Relaxed point defects in Ca5Au2Sb (I4/mcm)

Each is one defect in a periodic cell, named by the atoms that it adds and removes. Nearby atoms may have rearranged, and its site needn't be the most stable one. Unless it was free, the lattice is the bulk crystal's, which may come from another functional.

One Ca vacancy (Au16Ca39Sb8, net moment 2 μB), relaxed in r2SCAN:
63
Lattice="-7.9662 -7.9662 0 0 -15.9324 0 -15.9324 -15.9324 14.5472" pbc="T T T"
Au -6.914 -20.775 0
Au -5.009 -16.964 0
Au -3.124 -14.88 0
Au -6.934 -12.975 0
Ca -3.983 -11.949 0
Au -1.032 -10.923 0
Au -4.842 -9.019 0
Ca 0 -7.966 0
Au -2.957 -6.934 0
Ca -3.983 -3.983 0
Au -1.052 -3.124 0
Ca -9.253 -21.424 1.916
Ca -2.475 -17.219 1.916
Ca -6.68 -10.441 1.916
Ca -5.491 -6.68 1.916
Ca -6.611 -18.558 2.046
Ca -5.341 -14.578 2.046
Ca -9.321 -13.307 2.046
Ca -2.625 -9.321 2.046
Sb -7.966 -15.932 3.64
Sb -3.983 -11.949 3.62
Sb -3.983 -3.983 3.62
Sb -7.966 -7.966 3.766
Ca -13.284 -25.246 5.247
Ca -10.599 -22.527 5.244
Ca -6.595 -21.266 5.244
Ca -9.314 -18.581 5.247
Ca -13.3 -17.304 5.244
Ca -10.614 -14.585 5.247
Ca -6.619 -13.284 5.247
Ca -9.338 -10.599 5.244
Au -14.913 -26.866 7.274
Au -10.952 -24.903 7.274
Au -12.965 -22.879 7.274
Au -8.97 -20.913 7.274
Ca -11.949 -19.916 7.274
Au -14.928 -18.918 7.274
Au -10.934 -16.952 7.274
Ca -7.966 -15.932 7.274
Au -12.946 -14.928 7.274
Au -8.986 -12.965 7.274
Ca -11.949 -11.949 7.274
Ca -7.966 -7.966 7.274
Ca -14.561 -29.232 9.303
Ca -17.28 -26.547 9.301
Ca -13.284 -25.246 9.301
Ca -10.599 -22.527 9.303
Ca -14.585 -21.25 9.301
Ca -17.304 -18.565 9.303
Ca -13.3 -17.304 9.303
Ca -10.614 -14.585 9.301
Sb -15.932 -15.932 10.781
Sb -19.916 -27.882 10.927
Sb -15.932 -23.899 10.907
Sb -19.916 -19.916 10.927
Ca -21.273 -30.51 12.501
Ca -14.578 -26.524 12.501
Ca -18.558 -25.253 12.501
Ca -17.287 -21.273 12.501
Ca -18.407 -33.151 12.631
Ca -17.219 -29.39 12.631
Ca -21.424 -22.612 12.631
Ca -14.646 -18.407 12.631

One Au vacancy (Au15Ca40Sb8, net moment 2.1 μB), relaxed in r2SCAN:
63
Lattice="-7.9662 -7.9662 0 0 -15.9324 0 -15.9324 -15.9324 14.5472" pbc="T T T"
Au -6.952 -20.925 0
Au -3.002 -14.951 0
Au -6.961 -12.984 0
Ca -3.996 -11.95 0
Au -1.009 -10.935 0
Au -4.999 -8.982 0
Ca -0.044 -7.952 0
Au -2.975 -6.958 0
Ca -3.969 -4.027 0
Au -1.034 -2.978 0
Ca -0.001 -0.013 0
Ca -9.343 -21.292 2.012
Ca -2.628 -17.244 2.018
Ca -5.295 -14.577 2.018
Ca -9.31 -13.293 2.018
Ca -6.629 -10.612 2.025
Ca -2.637 -9.321 2.02
Ca -5.338 -6.62 2.02
Ca -6.679 -18.628 2.058
Sb -3.993 -19.885 3.599
Sb -7.936 -15.943 3.599
Sb -3.999 -11.935 3.644
Sb -7.952 -7.982 3.644
Ca -13.285 -25.234 5.236
Ca -10.602 -22.552 5.241
Ca -6.624 -21.259 5.248
Ca -9.31 -18.573 5.248
Ca -10.594 -14.578 5.242
Ca -6.623 -13.297 5.245
Ca -9.314 -10.606 5.245
Ca -13.284 -17.267 5.255
Ca -11.952 -27.869 7.274
Au -14.912 -26.862 7.274
Au -10.932 -24.907 7.274
Ca -15.919 -23.901 7.274
Au -12.958 -22.881 7.274
Au -8.979 -20.928 7.274
Ca -11.949 -19.916 7.274
Au -14.918 -18.901 7.274
Au -10.918 -16.933 7.274
Au -12.95 -14.901 7.274
Au -8.978 -12.961 7.274
Ca -7.966 -7.966 7.274
Ca -14.59 -29.225 9.299
Ca -17.276 -26.54 9.299
Ca -13.285 -25.234 9.311
Ca -10.602 -22.552 9.306
Ca -14.59 -21.263 9.302
Ca -17.28 -18.573 9.302
Ca -13.284 -17.267 9.293
Ca -10.594 -14.578 9.305
Sb -19.926 -35.818 10.948
Sb -15.902 -23.909 10.948
Sb -11.965 -19.901 10.903
Sb -15.918 -15.948 10.903
Ca -18.561 -33.177 12.529
Ca -21.227 -30.51 12.529
Ca -17.309 -29.258 12.535
Ca -14.645 -26.594 12.489
Ca -18.569 -25.253 12.528
Ca -21.27 -22.552 12.528
Ca -17.276 -21.259 12.529
Ca -14.596 -18.579 12.522

One Sb vacancy (Au16Ca40Sb7, net moment 0.2 μB), relaxed in r2SCAN:
63
Lattice="-7.9662 -7.9662 0 0 -15.9324 0 -15.9324 -15.9324 14.5472" pbc="T T T"
Au -6.95 -20.955 -0.001
Au -5.008 -16.959 0.008
Ca -7.966 -15.932 0.029
Au -2.944 -14.916 -0.001
Au -6.939 -12.974 0.008
Au -1.027 -10.924 0.008
Au -5.022 -8.982 -0.001
Au -2.958 -6.939 0.008
Au -1.016 -2.944 -0.001
Ca -9.321 -21.243 2.005
Ca -6.63 -18.592 2.037
Ca -2.656 -17.287 2.005
Ca -5.306 -14.597 2.037
Ca -9.302 -13.273 2.037
Ca -6.612 -10.622 2.005
Ca -2.66 -9.302 2.037
Ca -5.31 -6.612 2.005
Sb -7.966 -15.932 3.637
Sb -3.983 -11.949 3.637
Sb -3.983 -3.983 3.637
Ca -13.273 -25.234 5.237
Ca -9.302 -18.592 5.237
Ca -10.626 -14.597 5.237
Ca -6.63 -13.273 5.237
Ca -10.622 -22.544 5.269
Ca -6.612 -21.243 5.269
Ca -13.277 -17.287 5.269
Ca -9.321 -10.622 5.269
Ca -7.966 -15.932 7.244
Au -14.906 -26.857 7.266
Au -10.91 -24.915 7.275
Au -12.974 -22.872 7.266
Au -8.982 -20.955 7.275
Ca -11.949 -19.916 7.275
Au -14.916 -18.876 7.275
Au -10.924 -16.959 7.266
Au -12.989 -14.916 7.275
Au -8.993 -12.974 7.266
Ca -11.949 -11.949 7.275
Ca -15.932 -15.932 7.452
Ca -14.585 -29.186 9.321
Ca -17.259 -26.539 9.298
Ca -13.292 -25.226 9.298
Ca -10.645 -22.551 9.321
Ca -14.605 -21.258 9.298
Ca -17.28 -18.612 9.321
Ca -13.253 -17.28 9.321
Ca -10.607 -14.605 9.298
Sb -15.932 -23.899 10.91
Sb -11.949 -19.916 10.91
Sb -15.932 -15.932 10.91
Sb -11.949 -11.949 10.91
Ca -18.612 -33.212 12.5
Ca -21.258 -30.538 12.523
Ca -17.28 -29.186 12.5
Ca -14.605 -26.539 12.523
Ca -18.573 -25.226 12.523
Ca -21.219 -22.551 12.5
Ca -17.259 -21.258 12.523
Ca -14.585 -18.612 12.5
Ca -15.932 -15.932 14.369
Ca -19.916 -27.882 14.545
Ca -19.916 -19.916 14.545
